Relaxed structures: Fm-3m LiH(100) on R-3m Cs2O(10-14)

4 cells of LiH(100) on 1 of Cs2O(10-14), with [001] along [1-210]; the film is strained by +4.1% and +0.4% in the plane and −0.9% along its normal. The learned potential PET-MAD placed the film on the substrate, for up to three pairs of terminations. DFT then relaxed up to 6 Å on each side of the interface, with the rest of the substrate held and the rest of the film rigid, and the same atoms of each slab alone.

The interface (14 Cs, 36 H, 36 Li and 7 O atoms), relaxed in r2SCAN+rVV10:
93
Lattice="4.1547 0 0 0 8.0178 0 0 0 50.4" pbc="T T F"
Cs 2.058 0.737 7.131
Cs 2.069 4.386 7.438
O 4.131 2.345 7.806
O 2.074 5.192 10.155
Cs 4.15 7.126 10.228
Cs 0.002 3.229 10.389
Cs 2.077 5.491 13.048
O 0 7.424 13.101
Cs 2.077 1.339 13.154
Cs 0 7.644 15.931
O 2.077 1.559 15.984
Cs 0 3.492 16.037
Cs 2.077 1.779 18.814
O 0 3.712 18.867
Cs 2.077 5.645 18.92
Cs 0.011 4.085 21.691
O 2.086 6.013 21.708
Cs 0.007 7.909 21.828
Cs 2.093 2.146 24.633
Cs 2.09 6.322 24.615
O 0.016 0.347 24.697
Li 0.017 0.316 26.577
H 2.097 0.388 27.332
H 0.022 2.464 27.353
H 2.098 4.383 27.433
H 0.022 6.316 27.377
Li 0.021 4.386 27.586
Li 2.099 6.427 27.635
Li 2.099 2.359 27.659
Li 2.1 0.382 29.445
Li 0.022 2.309 29.464
H 2.099 2.377 29.485
H 0.022 4.388 29.467
Li 2.099 4.395 29.507
H 2.099 6.408 29.477
Li 0.022 6.475 29.455
H 0.023 0.384 29.559
Li 0.022 0.383 31.461
H 2.1 0.384 31.475
H 0.022 2.398 31.462
Li 2.1 2.375 31.474
Li 0.022 4.394 31.458
H 2.1 4.393 31.451
H 0.022 6.387 31.461
Li 2.1 6.411 31.472
H 0.022 0.384 33.449
Li 2.1 0.384 33.449
Li 0.022 2.389 33.449
H 2.1 2.389 33.449
H 0.022 4.393 33.449
Li 2.1 4.393 33.449
Li 0.022 6.398 33.449
H 2.1 6.398 33.449
Li 0.022 0.384 35.427
H 2.1 0.384 35.427
H 0.022 2.389 35.427
Li 2.1 2.389 35.427
Li 0.022 4.393 35.427
H 2.1 4.393 35.427
H 0.022 6.398 35.427
Li 2.1 6.398 35.427
H 0.022 0.384 37.405
Li 2.1 0.384 37.405
Li 0.022 2.389 37.405
H 2.1 2.389 37.405
H 0.022 4.393 37.405
Li 2.1 4.393 37.405
Li 0.022 6.398 37.405
H 2.1 6.398 37.405
Li 0.022 0.384 39.384
H 2.1 0.384 39.384
H 0.022 2.389 39.384
Li 2.1 2.389 39.384
Li 0.022 4.393 39.384
H 2.1 4.393 39.384
H 0.022 6.398 39.384
Li 2.1 6.398 39.384
H 0.023 0.386 41.346
H 2.1 2.39 41.346
H 0.023 4.395 41.346
H 2.1 6.399 41.346
Li 2.107 0.388 41.354
Li 0.03 2.393 41.354
Li 2.107 4.397 41.354
Li 0.03 6.402 41.354
Li 0.025 0.384 43.271
H 2.103 0.385 43.336
H 0.025 2.389 43.336
Li 2.103 2.389 43.271
Li 0.025 4.393 43.271
H 2.103 4.394 43.336
H 0.025 6.398 43.336
Li 2.103 6.398 43.271

The strained slab of Fm-3m LiH(100) alone (36 H and 36 Li atoms), relaxed in r2SCAN+rVV10:
72
Lattice="4.1547 0 0 0 8.0178 0 0 0 28.8" pbc="T T F"
Li 0.025 0.388 6.532
H 2.102 0.388 6.48
H 0.025 2.393 6.48
Li 2.103 2.393 6.532
Li 0.025 4.397 6.532
H 2.102 4.397 6.48
H 0.025 6.401 6.48
Li 2.103 6.401 6.532
H 0.025 0.388 8.465
Li 2.101 0.388 8.46
Li 0.024 2.393 8.46
H 2.102 2.393 8.465
H 0.025 4.397 8.465
Li 2.101 4.397 8.46
Li 0.024 6.402 8.46
H 2.102 6.402 8.465
Li 0.023 0.388 10.433
H 2.101 0.388 10.434
H 0.024 2.393 10.434
Li 2.1 2.392 10.433
Li 0.023 4.397 10.433
H 2.101 4.397 10.434
H 0.024 6.401 10.434
Li 2.1 6.401 10.433
H 0.022 0.388 12.4
Li 2.099 0.388 12.4
Li 0.022 2.392 12.4
H 2.099 2.392 12.4
H 0.022 4.397 12.4
Li 2.099 4.397 12.4
Li 0.022 6.401 12.4
H 2.099 6.401 12.4
Li 0.022 0.388 14.378
H 2.099 0.388 14.378
H 0.022 2.392 14.378
Li 2.099 2.392 14.378
Li 0.022 4.397 14.378
H 2.099 4.397 14.378
H 0.022 6.401 14.378
Li 2.099 6.401 14.378
H 0.022 0.388 16.356
Li 2.099 0.388 16.356
Li 0.022 2.392 16.356
H 2.099 2.392 16.356
H 0.022 4.397 16.356
Li 2.099 4.397 16.356
Li 0.022 6.401 16.356
H 2.099 6.401 16.356
Li 0.022 0.388 18.334
H 2.099 0.388 18.334
H 0.022 2.392 18.334
Li 2.099 2.392 18.334
Li 0.022 4.397 18.334
H 2.099 4.397 18.334
H 0.022 6.401 18.334
Li 2.099 6.401 18.334
H 0.023 0.389 20.297
Li 2.107 0.392 20.305
Li 0.03 2.396 20.305
H 2.1 2.394 20.297
H 0.023 4.398 20.297
Li 2.107 4.401 20.305
Li 0.03 6.405 20.305
H 2.1 6.402 20.297
Li 0.025 0.388 22.222
Li 2.102 2.392 22.222
Li 0.025 4.397 22.222
Li 2.102 6.401 22.222
H 2.102 0.388 22.287
H 0.025 2.393 22.287
H 2.102 4.397 22.287
H 0.025 6.402 22.287
